Relaxed structures from a DFT study of an adlayer of atomic P on Mo/N-terminated β-Mo2N(001)

They can include metastable forms and reference structures, such as a clean host or a free molecule. Learned potentials proposed many of the starting structures, and made any amorphous part.

A slab (Mo72N36P18), relaxed in rev-vdW-DF2 with the first 72 atoms held:
126
Lattice="12.0037 0 0 -3.0009 9.0027 0 0 0 27.5" pbc="T T F"
Mo 1.511 1.5 6
Mo 7.512 1.5 6
Mo -1.49 4.501 6
Mo 4.511 4.501 6
Mo 1.51 7.502 6
Mo 7.512 7.502 6
N 0.01 0 6.094
N 6.012 0 6.094
N 3.011 3.001 6.094
N 9.013 3.001 6.094
N 0.01 6.002 6.094
N 6.012 6.002 6.094
Mo 4.511 1.5 6.189
Mo 10.513 1.5 6.189
Mo 1.511 4.501 6.189
Mo 7.512 4.501 6.189
Mo -1.49 7.502 6.189
Mo 4.511 7.502 6.189
Mo 3.011 0 7.997
Mo 9.013 0 7.997
Mo 0.01 3.001 7.997
Mo 6.012 3.001 7.997
Mo 3.011 6.002 7.997
Mo 9.013 6.002 7.997
N 1.511 1.5 8.091
N 7.512 1.5 8.091
N -1.49 4.501 8.091
N 4.511 4.501 8.091
N 1.51 7.502 8.091
N 7.512 7.502 8.091
Mo 0.01 0 8.185
Mo 6.012 0 8.185
Mo 3.011 3.001 8.185
Mo 9.013 3.001 8.185
Mo 0.01 6.002 8.185
Mo 6.012 6.002 8.185
Mo 4.511 1.5 9.993
Mo 10.513 1.5 9.993
Mo 1.511 4.501 9.993
Mo 7.512 4.501 9.993
Mo -1.49 7.502 9.993
Mo 4.511 7.502 9.993
N 3.011 0 10.088
N 9.013 0 10.088
N 0.01 3.001 10.088
N 6.012 3.001 10.088
N 3.011 6.002 10.088
N 9.013 6.002 10.088
Mo 1.511 1.5 10.182
Mo 7.512 1.5 10.182
Mo -1.49 4.501 10.182
Mo 4.511 4.501 10.182
Mo 1.51 7.502 10.182
Mo 7.512 7.502 10.182
Mo 0.01 0 11.99
Mo 6.012 0 11.99
Mo 3.011 3.001 11.99
Mo 9.013 3.001 11.99
Mo 0.01 6.002 11.99
Mo 6.012 6.002 11.99
N 4.511 1.5 12.084
N 10.513 1.5 12.084
N 1.511 4.501 12.084
N 7.512 4.501 12.084
N -1.49 7.502 12.084
N 4.511 7.502 12.084
Mo 3.011 0 12.178
Mo 9.013 0 12.178
Mo 0.01 3.001 12.178
Mo 6.012 3.001 12.178
Mo 3.011 6.002 12.178
Mo 9.013 6.002 12.178
N 6.011 0.003 14.038
Mo 4.519 4.486 14.017
N 0.001 6.002 14.02
N 5.995 6 14.037
N 2.996 2.988 14.073
N 9.004 2.998 14.059
Mo -1.475 4.491 14.129
Mo -1.474 7.547 14.149
Mo 1.485 7.501 14.113
Mo 4.547 7.568 14.14
N -2.99 9.001 14.061
Mo 4.525 1.519 14.18
Mo 7.53 1.493 14.209
Mo 10.538 1.522 14.157
Mo 1.506 4.478 14.155
Mo 7.518 4.516 14.152
Mo 7.483 7.492 14.183
Mo 1.517 1.501 14.276
Mo 5.957 3.048 16.12
N 4.529 4.534 16.072
Mo 3.055 5.984 16.139
Mo 0.068 6.058 16.14
Mo 0.04 0.075 16.209
Mo 6.016 0.067 16.168
Mo 2.981 2.997 16.237
Mo 0.003 3.063 16.209
Mo 8.916 3.061 16.217
N -1.478 4.527 16.187
Mo 9.035 5.971 16.172
Mo 6.106 6.107 16.166
N 1.561 7.519 16.174
N 7.579 7.553 16.246
Mo 0.073 9.001 16.244
Mo 6.008 8.997 16.21
N 7.506 1.527 16.313
N 1.544 1.519 16.401
P 10.524 1.549 17.212
P 1.496 4.603 17.407
P -1.504 7.457 17.383
P 4.468 7.461 17.407
P 4.645 1.528 17.496
P 7.411 4.582 17.466
P 5.745 3.17 18.698
P 2.884 5.62 18.725
P -0.14 6.444 18.74
P 11.645 0.275 18.814
P -0.412 2.801 18.806
P 9.296 3.245 18.803
P 3.479 3.41 18.783
P 8.938 5.503 18.753
P 5.941 6.612 18.774
P 0.442 8.66 18.788
P 6.346 8.866 18.797
P 2.686 8.967 18.769

A slab (Mo72N36P18), relaxed in rev-vdW-DF2 with the first 72 atoms held:
126
Lattice="12.0037 0 0 -3.0009 9.0027 0 0 0 27.5" pbc="T T F"
Mo 1.511 1.5 6
Mo 7.512 1.5 6
Mo -1.49 4.501 6
Mo 4.511 4.501 6
Mo 1.51 7.502 6
Mo 7.512 7.502 6
N 0.01 0 6.094
N 6.012 0 6.094
N 3.011 3.001 6.094
N 9.013 3.001 6.094
N 0.01 6.002 6.094
N 6.012 6.002 6.094
Mo 4.511 1.5 6.189
Mo 10.513 1.5 6.189
Mo 1.511 4.501 6.189
Mo 7.512 4.501 6.189
Mo -1.49 7.502 6.189
Mo 4.511 7.502 6.189
Mo 3.011 0 7.997
Mo 9.013 0 7.997
Mo 0.01 3.001 7.997
Mo 6.012 3.001 7.997
Mo 3.011 6.002 7.997
Mo 9.013 6.002 7.997
N 1.511 1.5 8.091
N 7.512 1.5 8.091
N -1.49 4.501 8.091
N 4.511 4.501 8.091
N 1.51 7.502 8.091
N 7.512 7.502 8.091
Mo 0.01 0 8.185
Mo 6.012 0 8.185
Mo 3.011 3.001 8.185
Mo 9.013 3.001 8.185
Mo 0.01 6.002 8.185
Mo 6.012 6.002 8.185
Mo 4.511 1.5 9.993
Mo 10.513 1.5 9.993
Mo 1.511 4.501 9.993
Mo 7.512 4.501 9.993
Mo -1.49 7.502 9.993
Mo 4.511 7.502 9.993
N 3.011 0 10.088
N 9.013 0 10.088
N 0.01 3.001 10.088
N 6.012 3.001 10.088
N 3.011 6.002 10.088
N 9.013 6.002 10.088
Mo 1.511 1.5 10.182
Mo 7.512 1.5 10.182
Mo -1.49 4.501 10.182
Mo 4.511 4.501 10.182
Mo 1.51 7.502 10.182
Mo 7.512 7.502 10.182
Mo 0.01 0 11.99
Mo 6.012 0 11.99
Mo 3.011 3.001 11.99
Mo 9.013 3.001 11.99
Mo 0.01 6.002 11.99
Mo 6.012 6.002 11.99
N 4.511 1.5 12.084
N 10.513 1.5 12.084
N 1.511 4.501 12.084
N 7.512 4.501 12.084
N -1.49 7.502 12.084
N 4.511 7.502 12.084
Mo 3.011 0 12.178
Mo 9.013 0 12.178
Mo 0.01 3.001 12.178
Mo 6.012 3.001 12.178
Mo 3.011 6.002 12.178
Mo 9.013 6.002 12.178
N 0.009 0.004 14.039
Mo -1.484 4.486 14.017
N -0.008 5.999 14.037
N 6.003 6.002 14.019
N 3.002 2.998 14.059
N 8.996 2.988 14.073
Mo 4.527 4.493 14.132
Mo 4.528 7.548 14.149
Mo 7.485 7.502 14.11
Mo -1.452 7.57 14.14
N 3.011 9.001 14.061
Mo 1.529 1.492 14.211
Mo 4.534 1.521 14.157
Mo 10.525 1.519 14.18
Mo 1.516 4.516 14.153
Mo 7.507 4.477 14.154
Mo 1.48 7.492 14.184
Mo 7.52 1.5 14.275
Mo -0.046 3.048 16.119
N -1.473 4.534 16.072
Mo 9.055 5.985 16.138
Mo 6.067 6.056 16.14
Mo 0.014 0.068 16.169
Mo 6.041 0.076 16.209
Mo 8.983 2.997 16.237
Mo 2.916 3.062 16.219
Mo 6.005 3.064 16.211
N 4.523 4.528 16.19
Mo 3.032 5.973 16.173
Mo 0.101 6.109 16.166
N 7.561 7.52 16.17
N 1.576 7.554 16.247
Mo 0.005 8.999 16.211
Mo 6.075 9.001 16.245
N 1.504 1.528 16.316
N 7.546 1.519 16.402
P 4.522 1.549 17.214
P 7.497 4.603 17.407
P -1.537 7.462 17.409
P 4.497 7.457 17.385
P 10.648 1.529 17.499
P 1.408 4.583 17.464
P -0.258 3.171 18.698
P 8.886 5.622 18.723
P 5.862 6.442 18.739
P 5.645 0.273 18.814
P 5.588 2.799 18.809
P 3.295 3.248 18.806
P 9.481 3.412 18.782
P 2.931 5.503 18.755
P -0.062 6.611 18.773
P 6.444 8.659 18.787
P 0.347 8.865 18.798
P 8.688 8.965 18.769

A slab (Mo72N36P18), relaxed in rev-vdW-DF2 with the first 72 atoms held:
126
Lattice="12.0037 0 0 -3.0009 9.0027 0 0 0 27.5" pbc="T T F"
Mo 1.511 1.5 6
Mo 7.512 1.5 6
Mo -1.49 4.501 6
Mo 4.511 4.501 6
Mo 1.51 7.502 6
Mo 7.512 7.502 6
N 0.01 0 6.094
N 6.012 0 6.094
N 3.011 3.001 6.094
N 9.013 3.001 6.094
N 0.01 6.002 6.094
N 6.012 6.002 6.094
Mo 4.511 1.5 6.189
Mo 10.513 1.5 6.189
Mo 1.511 4.501 6.189
Mo 7.512 4.501 6.189
Mo -1.49 7.502 6.189
Mo 4.511 7.502 6.189
Mo 3.011 0 7.997
Mo 9.013 0 7.997
Mo 0.01 3.001 7.997
Mo 6.012 3.001 7.997
Mo 3.011 6.002 7.997
Mo 9.013 6.002 7.997
N 1.511 1.5 8.091
N 7.512 1.5 8.091
N -1.49 4.501 8.091
N 4.511 4.501 8.091
N 1.51 7.502 8.091
N 7.512 7.502 8.091
Mo 0.01 0 8.185
Mo 6.012 0 8.185
Mo 3.011 3.001 8.185
Mo 9.013 3.001 8.185
Mo 0.01 6.002 8.185
Mo 6.012 6.002 8.185
Mo 4.511 1.5 9.993
Mo 10.513 1.5 9.993
Mo 1.511 4.501 9.993
Mo 7.512 4.501 9.993
Mo -1.49 7.502 9.993
Mo 4.511 7.502 9.993
N 3.011 0 10.088
N 9.013 0 10.088
N 0.01 3.001 10.088
N 6.012 3.001 10.088
N 3.011 6.002 10.088
N 9.013 6.002 10.088
Mo 1.511 1.5 10.182
Mo 7.512 1.5 10.182
Mo -1.49 4.501 10.182
Mo 4.511 4.501 10.182
Mo 1.51 7.502 10.182
Mo 7.512 7.502 10.182
Mo 0.01 0 11.99
Mo 6.012 0 11.99
Mo 3.011 3.001 11.99
Mo 9.013 3.001 11.99
Mo 0.01 6.002 11.99
Mo 6.012 6.002 11.99
N 4.511 1.5 12.084
N 10.513 1.5 12.084
N 1.511 4.501 12.084
N 7.512 4.501 12.084
N -1.49 7.502 12.084
N 4.511 7.502 12.084
Mo 3.011 0 12.178
Mo 9.013 0 12.178
Mo 0.01 3.001 12.178
Mo 6.012 3.001 12.178
Mo 3.011 6.002 12.178
Mo 9.013 6.002 12.178
N 9.003 2.995 14.047
N -0.003 6 14.019
N 6 5.997 14.033
N 3.015 9.001 14.026
N 2.998 2.986 14.062
Mo -1.476 4.487 14.128
Mo 1.506 4.492 14.149
Mo 4.519 4.482 14.061
Mo 1.49 7.495 14.125
Mo -1.462 7.555 14.147
Mo 4.552 7.555 14.139
N -2.99 8.998 14.051
Mo 4.54 1.522 14.18
Mo 7.535 1.489 14.21
Mo 10.541 1.518 14.163
Mo 7.516 4.527 14.164
Mo 7.487 7.493 14.189
Mo 1.518 1.503 14.254
Mo 6.016 0.088 16.149
N 4.531 4.536 16.12
Mo 0.065 6.062 16.142
Mo 0.031 0.056 16.2
Mo 2.977 2.98 16.218
Mo 8.946 3.038 16.192
Mo 0 3.05 16.217
Mo 5.969 3.061 16.177
N -1.471 4.524 16.188
Mo 3.075 5.994 16.16
Mo 9.055 5.976 16.203
Mo 6.099 6.101 16.172
N 1.575 7.516 16.18
N 7.515 1.523 16.315
N 7.577 7.538 16.253
Mo 0.072 8.983 16.27
Mo 5.989 8.967 16.266
N 1.532 1.502 16.372
P 10.526 1.524 17.237
P 4.605 1.529 17.411
P 1.493 4.596 17.374
P 7.465 4.578 17.414
P -1.492 7.465 17.449
P 4.426 7.463 17.537
P -0.064 6.435 18.743
P 2.929 8.886 18.712
P 11.723 0.198 18.792
P -0.43 2.773 18.807
P 5.562 2.974 18.778
P 9.284 3.206 18.791
P 3.325 3.309 18.79
P 2.855 5.527 18.766
P 8.902 5.465 18.79
P 6.013 6.523 18.764
P 0.618 8.618 18.805
P 6.42 8.779 18.832

A slab (Mo72N36P20), relaxed in rev-vdW-DF2 with the first 72 atoms held:
128
Lattice="12.0037 0 0 -3.0009 9.0027 0 0 0 27.5" pbc="T T F"
Mo 1.511 1.5 6
Mo 7.512 1.5 6
Mo -1.49 4.501 6
Mo 4.511 4.501 6
Mo 1.51 7.502 6
Mo 7.512 7.502 6
N 0.01 0 6.094
N 6.012 0 6.094
N 3.011 3.001 6.094
N 9.013 3.001 6.094
N 0.01 6.002 6.094
N 6.012 6.002 6.094
Mo 4.511 1.5 6.189
Mo 10.513 1.5 6.189
Mo 1.511 4.501 6.189
Mo 7.512 4.501 6.189
Mo -1.49 7.502 6.189
Mo 4.511 7.502 6.189
Mo 3.011 0 7.997
Mo 9.013 0 7.997
Mo 0.01 3.001 7.997
Mo 6.012 3.001 7.997
Mo 3.011 6.002 7.997
Mo 9.013 6.002 7.997
N 1.511 1.5 8.091
N 7.512 1.5 8.091
N -1.49 4.501 8.091
N 4.511 4.501 8.091
N 1.51 7.502 8.091
N 7.512 7.502 8.091
Mo 0.01 0 8.185
Mo 6.012 0 8.185
Mo 3.011 3.001 8.185
Mo 9.013 3.001 8.185
Mo 0.01 6.002 8.185
Mo 6.012 6.002 8.185
Mo 4.511 1.5 9.993
Mo 10.513 1.5 9.993
Mo 1.511 4.501 9.993
Mo 7.512 4.501 9.993
Mo -1.49 7.502 9.993
Mo 4.511 7.502 9.993
N 3.011 0 10.088
N 9.013 0 10.088
N 0.01 3.001 10.088
N 6.012 3.001 10.088
N 3.011 6.002 10.088
N 9.013 6.002 10.088
Mo 1.511 1.5 10.182
Mo 7.512 1.5 10.182
Mo -1.49 4.501 10.182
Mo 4.511 4.501 10.182
Mo 1.51 7.502 10.182
Mo 7.512 7.502 10.182
Mo 0.01 0 11.99
Mo 6.012 0 11.99
Mo 3.011 3.001 11.99
Mo 9.013 3.001 11.99
Mo 0.01 6.002 11.99
Mo 6.012 6.002 11.99
N 4.511 1.5 12.084
N 10.513 1.5 12.084
N 1.511 4.501 12.084
N 7.512 4.501 12.084
N -1.49 7.502 12.084
N 4.511 7.502 12.084
Mo 3.011 0 12.178
Mo 9.013 0 12.178
Mo 0.01 3.001 12.178
Mo 6.012 3.001 12.178
Mo 3.011 6.002 12.178
Mo 9.013 6.002 12.178
N 0.02 0.003 14.007
N 6.021 0.005 14.011
Mo 1.536 7.51 14.05
Mo 7.538 7.502 14.017
Mo 1.478 1.513 14.118
Mo 7.483 1.508 14.12
Mo 4.548 1.579 14.143
N 3.015 3.016 14.062
N 9.023 3.02 14.072
N 0.013 5.994 14.094
N 6.015 5.995 14.086
Mo 10.54 1.562 14.153
Mo -1.48 4.497 14.222
Mo 1.502 4.508 14.173
Mo 4.522 4.503 14.205
Mo 7.5 4.489 14.164
Mo -1.451 7.488 14.163
Mo 4.539 7.494 14.166
Mo 3.073 0.03 16.106
Mo 5.95 0.029 16.133
Mo 9.071 0.035 16.074
Mo 11.937 0.043 16.099
N 1.497 7.461 16.082
N 7.502 7.466 16.051
N 1.523 1.545 16.169
N 7.522 1.543 16.168
Mo -0.036 2.985 16.238
Mo 3.087 3.028 16.19
Mo 5.979 3.016 16.198
Mo 9.106 3.003 16.218
Mo 5.956 5.928 16.231
Mo 2.982 5.973 16.235
Mo 8.979 5.963 16.219
Mo -0.047 5.923 16.256
N -1.499 4.526 17.057
N 4.494 4.547 17.053
P -1.486 7.592 17.18
P 4.541 7.607 17.219
P 4.492 1.518 17.389
P 1.523 4.416 17.444
P 7.532 4.415 17.43
P 10.496 1.433 17.473
P 2.644 6.476 18.733
P 8.626 6.483 18.714
P -2.657 8.598 18.694
P 2.703 8.748 18.738
P 5.768 8.689 18.693
P 0.357 8.849 18.747
P -0.212 2.557 18.835
P 5.834 2.588 18.784
P 2.664 3.07 18.787
P 8.669 3.08 18.804
P 4.449 4.391 18.838
P 10.464 4.388 18.832
P 0.386 6.514 18.794
P 6.4 6.529 18.772

A slab (Mo72N36P20), relaxed in rev-vdW-DF2 with the first 72 atoms held:
128
Lattice="12.0037 0 0 -3.0009 9.0027 0 0 0 27.5" pbc="T T F"
Mo 1.511 1.5 6
Mo 7.512 1.5 6
Mo -1.49 4.501 6
Mo 4.511 4.501 6
Mo 1.51 7.502 6
Mo 7.512 7.502 6
N 0.01 0 6.094
N 6.012 0 6.094
N 3.011 3.001 6.094
N 9.013 3.001 6.094
N 0.01 6.002 6.094
N 6.012 6.002 6.094
Mo 4.511 1.5 6.189
Mo 10.513 1.5 6.189
Mo 1.511 4.501 6.189
Mo 7.512 4.501 6.189
Mo -1.49 7.502 6.189
Mo 4.511 7.502 6.189
Mo 3.011 0 7.997
Mo 9.013 0 7.997
Mo 0.01 3.001 7.997
Mo 6.012 3.001 7.997
Mo 3.011 6.002 7.997
Mo 9.013 6.002 7.997
N 1.511 1.5 8.091
N 7.512 1.5 8.091
N -1.49 4.501 8.091
N 4.511 4.501 8.091
N 1.51 7.502 8.091
N 7.512 7.502 8.091
Mo 0.01 0 8.185
Mo 6.012 0 8.185
Mo 3.011 3.001 8.185
Mo 9.013 3.001 8.185
Mo 0.01 6.002 8.185
Mo 6.012 6.002 8.185
Mo 4.511 1.5 9.993
Mo 10.513 1.5 9.993
Mo 1.511 4.501 9.993
Mo 7.512 4.501 9.993
Mo -1.49 7.502 9.993
Mo 4.511 7.502 9.993
N 3.011 0 10.088
N 9.013 0 10.088
N 0.01 3.001 10.088
N 6.012 3.001 10.088
N 3.011 6.002 10.088
N 9.013 6.002 10.088
Mo 1.511 1.5 10.182
Mo 7.512 1.5 10.182
Mo -1.49 4.501 10.182
Mo 4.511 4.501 10.182
Mo 1.51 7.502 10.182
Mo 7.512 7.502 10.182
Mo 0.01 0 11.99
Mo 6.012 0 11.99
Mo 3.011 3.001 11.99
Mo 9.013 3.001 11.99
Mo 0.01 6.002 11.99
Mo 6.012 6.002 11.99
N 4.511 1.5 12.084
N 10.513 1.5 12.084
N 1.511 4.501 12.084
N 7.512 4.501 12.084
N -1.49 7.502 12.084
N 4.511 7.502 12.084
Mo 3.011 0 12.178
Mo 9.013 0 12.178
Mo 0.01 3.001 12.178
Mo 6.012 3.001 12.178
Mo 3.011 6.002 12.178
Mo 9.013 6.002 12.178
N 0.023 5.991 14.018
N 6.024 5.991 14.02
N -2.997 8.993 14.02
N 3.005 8.992 14.019
Mo 1.487 1.48 14.101
Mo 7.488 1.479 14.111
Mo 4.458 1.56 14.135
Mo 10.457 1.56 14.134
Mo -1.456 4.505 14.086
Mo 4.543 4.502 14.072
Mo -1.45 7.526 14.141
Mo 1.494 7.507 14.114
Mo 4.556 7.529 14.142
Mo 7.496 7.507 14.125
N 3.012 3.001 14.18
N 9.014 3.001 14.18
Mo 1.534 4.421 14.153
Mo 7.539 4.423 14.152
Mo 0.004 0.05 16.119
Mo 3.078 0.073 16.122
Mo 6.009 0.055 16.117
Mo 9.08 0.078 16.127
Mo 0 3.001 16.103
Mo 6.001 3.007 16.103
N 4.474 4.467 16.128
N 10.474 4.463 16.141
Mo 0.027 6.009 16.118
Mo 6.036 6.014 16.12
N 1.559 1.54 16.161
N 7.563 1.544 16.17
Mo 2.976 5.96 16.166
Mo 8.978 5.957 16.17
N 1.525 7.522 16.154
N 7.528 7.523 16.166
Mo 3.023 2.987 16.788
Mo 9.026 2.988 16.802
P -1.444 7.549 17.21
P 4.557 7.55 17.21
P 1.339 4.532 17.401
P 7.336 4.531 17.41
P 4.708 1.327 17.628
P 10.712 1.323 17.636
P 3.332 0.045 18.737
P 9.329 0.047 18.743
P -0.231 2.89 18.726
P 5.765 2.893 18.727
P 2.704 6.348 18.659
P 8.707 6.346 18.666
P -2.689 8.494 18.731
P 3.306 8.499 18.727
P 0.521 5.914 18.841
P 6.523 5.921 18.846
P 2.321 2.03 19.005
P 8.324 2.033 19.02
P 3.721 3.739 19.12
P 9.731 3.738 19.131

A slab (Mo72N36P20), relaxed in rev-vdW-DF2 with the first 72 atoms held:
128
Lattice="12.0037 0 0 -3.0009 9.0027 0 0 0 27.5" pbc="T T F"
Mo 1.511 1.5 6
Mo 7.512 1.5 6
Mo -1.49 4.501 6
Mo 4.511 4.501 6
Mo 1.51 7.502 6
Mo 7.512 7.502 6
N 0.01 0 6.094
N 6.012 0 6.094
N 3.011 3.001 6.094
N 9.013 3.001 6.094
N 0.01 6.002 6.094
N 6.012 6.002 6.094
Mo 4.511 1.5 6.189
Mo 10.513 1.5 6.189
Mo 1.511 4.501 6.189
Mo 7.512 4.501 6.189
Mo -1.49 7.502 6.189
Mo 4.511 7.502 6.189
Mo 3.011 0 7.997
Mo 9.013 0 7.997
Mo 0.01 3.001 7.997
Mo 6.012 3.001 7.997
Mo 3.011 6.002 7.997
Mo 9.013 6.002 7.997
N 1.511 1.5 8.091
N 7.512 1.5 8.091
N -1.49 4.501 8.091
N 4.511 4.501 8.091
N 1.51 7.502 8.091
N 7.512 7.502 8.091
Mo 0.01 0 8.185
Mo 6.012 0 8.185
Mo 3.011 3.001 8.185
Mo 9.013 3.001 8.185
Mo 0.01 6.002 8.185
Mo 6.012 6.002 8.185
Mo 4.511 1.5 9.993
Mo 10.513 1.5 9.993
Mo 1.511 4.501 9.993
Mo 7.512 4.501 9.993
Mo -1.49 7.502 9.993
Mo 4.511 7.502 9.993
N 3.011 0 10.088
N 9.013 0 10.088
N 0.01 3.001 10.088
N 6.012 3.001 10.088
N 3.011 6.002 10.088
N 9.013 6.002 10.088
Mo 1.511 1.5 10.182
Mo 7.512 1.5 10.182
Mo -1.49 4.501 10.182
Mo 4.511 4.501 10.182
Mo 1.51 7.502 10.182
Mo 7.512 7.502 10.182
Mo 0.01 0 11.99
Mo 6.012 0 11.99
Mo 3.011 3.001 11.99
Mo 9.013 3.001 11.99
Mo 0.01 6.002 11.99
Mo 6.012 6.002 11.99
N 4.511 1.5 12.084
N 10.513 1.5 12.084
N 1.511 4.501 12.084
N 7.512 4.501 12.084
N -1.49 7.502 12.084
N 4.511 7.502 12.084
Mo 3.011 0 12.178
Mo 9.013 0 12.178
Mo 0.01 3.001 12.178
Mo 6.012 3.001 12.178
Mo 3.011 6.002 12.178
Mo 9.013 6.002 12.178
Mo -1.476 4.487 13.922
N 9.002 3.019 14.048
N 0.005 5.998 14.024
N -2.997 8.999 14.006
Mo 1.543 1.438 14.088
Mo 4.518 1.519 14.145
N 3.024 3.012 14.051
N 6.005 5.992 14.095
Mo 7.495 7.526 14.054
N 3.011 9.001 14.062
Mo 7.5 1.542 14.221
Mo 10.439 1.489 14.163
Mo 7.439 4.438 14.164
Mo 1.564 4.521 14.185
Mo 4.535 4.5 14.248
Mo -1.461 7.529 14.15
Mo 1.511 7.475 14.22
Mo 4.484 7.476 14.195
Mo -0.005 3.068 16.042
N -1.475 4.472 15.964
Mo 3.102 0.112 16.141
Mo 11.944 0.101 16.113
N 1.551 1.537 16.134
Mo 0.115 6.064 16.145
N 7.5 7.472 16.097
Mo 8.915 2.907 16.204
Mo 2.994 3.09 16.181
Mo 3.052 5.981 16.236
Mo 3.055 8.963 16.218
Mo 6.045 8.979 16.17
N 7.464 1.46 16.28
Mo 5.985 5.98 16.262
N 1.587 7.51 16.309
Mo 5.946 2.965 16.356
Mo 9.098 5.859 16.487
N 4.501 4.468 17.002
P -1.451 7.605 17.022
P 10.542 1.554 17.409
P 1.429 4.452 17.495
P 7.436 4.495 17.522
P 4.404 1.488 17.611
P 4.525 7.506 17.581
P -0.194 3.14 18.555
P 0.054 -0.001 18.734
P 9.231 0.258 18.745
P 0.077 6.274 18.74
P -0.526 8.569 18.749
P 5.812 0.284 18.808
P 8.641 2.507 18.824
P 2.944 2.779 18.807
P 4.392 4.487 18.751
P 3.066 6.284 18.814
P 8.608 6.758 18.752
P 6.404 2.456 18.899
P 10.191 5.071 18.858
P 6.467 5.987 18.929

A slab (Mo72N36P20), relaxed in rev-vdW-DF2 with the first 72 atoms held:
128
Lattice="12.0037 0 0 -3.0009 9.0027 0 0 0 27.5" pbc="T T F"
Mo 1.511 1.5 6
Mo 7.512 1.5 6
Mo -1.49 4.501 6
Mo 4.511 4.501 6
Mo 1.51 7.502 6
Mo 7.512 7.502 6
N 0.01 0 6.094
N 6.012 0 6.094
N 3.011 3.001 6.094
N 9.013 3.001 6.094
N 0.01 6.002 6.094
N 6.012 6.002 6.094
Mo 4.511 1.5 6.189
Mo 10.513 1.5 6.189
Mo 1.511 4.501 6.189
Mo 7.512 4.501 6.189
Mo -1.49 7.502 6.189
Mo 4.511 7.502 6.189
Mo 3.011 0 7.997
Mo 9.013 0 7.997
Mo 0.01 3.001 7.997
Mo 6.012 3.001 7.997
Mo 3.011 6.002 7.997
Mo 9.013 6.002 7.997
N 1.511 1.5 8.091
N 7.512 1.5 8.091
N -1.49 4.501 8.091
N 4.511 4.501 8.091
N 1.51 7.502 8.091
N 7.512 7.502 8.091
Mo 0.01 0 8.185
Mo 6.012 0 8.185
Mo 3.011 3.001 8.185
Mo 9.013 3.001 8.185
Mo 0.01 6.002 8.185
Mo 6.012 6.002 8.185
Mo 4.511 1.5 9.993
Mo 10.513 1.5 9.993
Mo 1.511 4.501 9.993
Mo 7.512 4.501 9.993
Mo -1.49 7.502 9.993
Mo 4.511 7.502 9.993
N 3.011 0 10.088
N 9.013 0 10.088
N 0.01 3.001 10.088
N 6.012 3.001 10.088
N 3.011 6.002 10.088
N 9.013 6.002 10.088
Mo 1.511 1.5 10.182
Mo 7.512 1.5 10.182
Mo -1.49 4.501 10.182
Mo 4.511 4.501 10.182
Mo 1.51 7.502 10.182
Mo 7.512 7.502 10.182
Mo 0.01 0 11.99
Mo 6.012 0 11.99
Mo 3.011 3.001 11.99
Mo 9.013 3.001 11.99
Mo 0.01 6.002 11.99
Mo 6.012 6.002 11.99
N 4.511 1.5 12.084
N 10.513 1.5 12.084
N 1.511 4.501 12.084
N 7.512 4.501 12.084
N -1.49 7.502 12.084
N 4.511 7.502 12.084
Mo 3.011 0 12.178
Mo 9.013 0 12.178
Mo 0.01 3.001 12.178
Mo 6.012 3.001 12.178
Mo 3.011 6.002 12.178
Mo 9.013 6.002 12.178
N 11.992 0.003 14.016
Mo 1.497 1.503 13.97
Mo 7.499 1.488 14.029
Mo -1.478 4.514 14.03
Mo 4.525 4.499 13.972
N 0.011 6.004 14.045
N 6.034 5.999 14.015
N 3.01 9 14.045
Mo 4.465 1.524 14.149
Mo 1.555 4.476 14.148
Mo -1.494 7.509 14.139
Mo 4.513 7.494 14.139
Mo 10.456 1.539 14.169
N 3.011 3.001 14.171
N 9.013 3 14.178
Mo 7.569 4.46 14.169
Mo 1.51 7.502 14.195
Mo 7.512 7.503 14.212
Mo 3.017 0.073 16.019
N 1.527 1.552 16.014
N 4.494 4.448 16.014
Mo 3.004 5.927 16.018
N 7.526 1.501 16.09
N 10.498 4.499 16.09
Mo 6.023 6.007 16.101
Mo 9 8.996 16.101
Mo 9.023 0.044 16.212
Mo 6.01 2.926 16.151
Mo 0.011 3.074 16.151
Mo 0.033 6.04 16.187
Mo 9.002 5.957 16.213
Mo 2.987 8.963 16.187
N 1.51 7.502 16.291
N 7.511 7.501 16.314
Mo 3.011 2.999 16.621
Mo 9.012 3.001 16.617
P 4.492 7.38 17.316
P -1.471 7.624 17.318
P 10.697 1.46 17.43
P 7.328 4.542 17.431
P 4.509 1.364 17.48
P 1.513 4.635 17.48
P 2.86 6.052 18.627
P 0.161 8.949 18.627
P 0.139 0.414 18.712
P 5.88 5.586 18.712
P 6.33 0.09 18.782
P 8.401 2.1 18.849
P 6.18 2.375 18.846
P -0.159 3.623 18.843
P -0.311 5.909 18.781
P 9.364 6.171 18.796
P 5.658 8.836 18.797
P 1.949 1.794 18.921
P 9.624 3.903 18.851
P 4.072 4.204 18.921
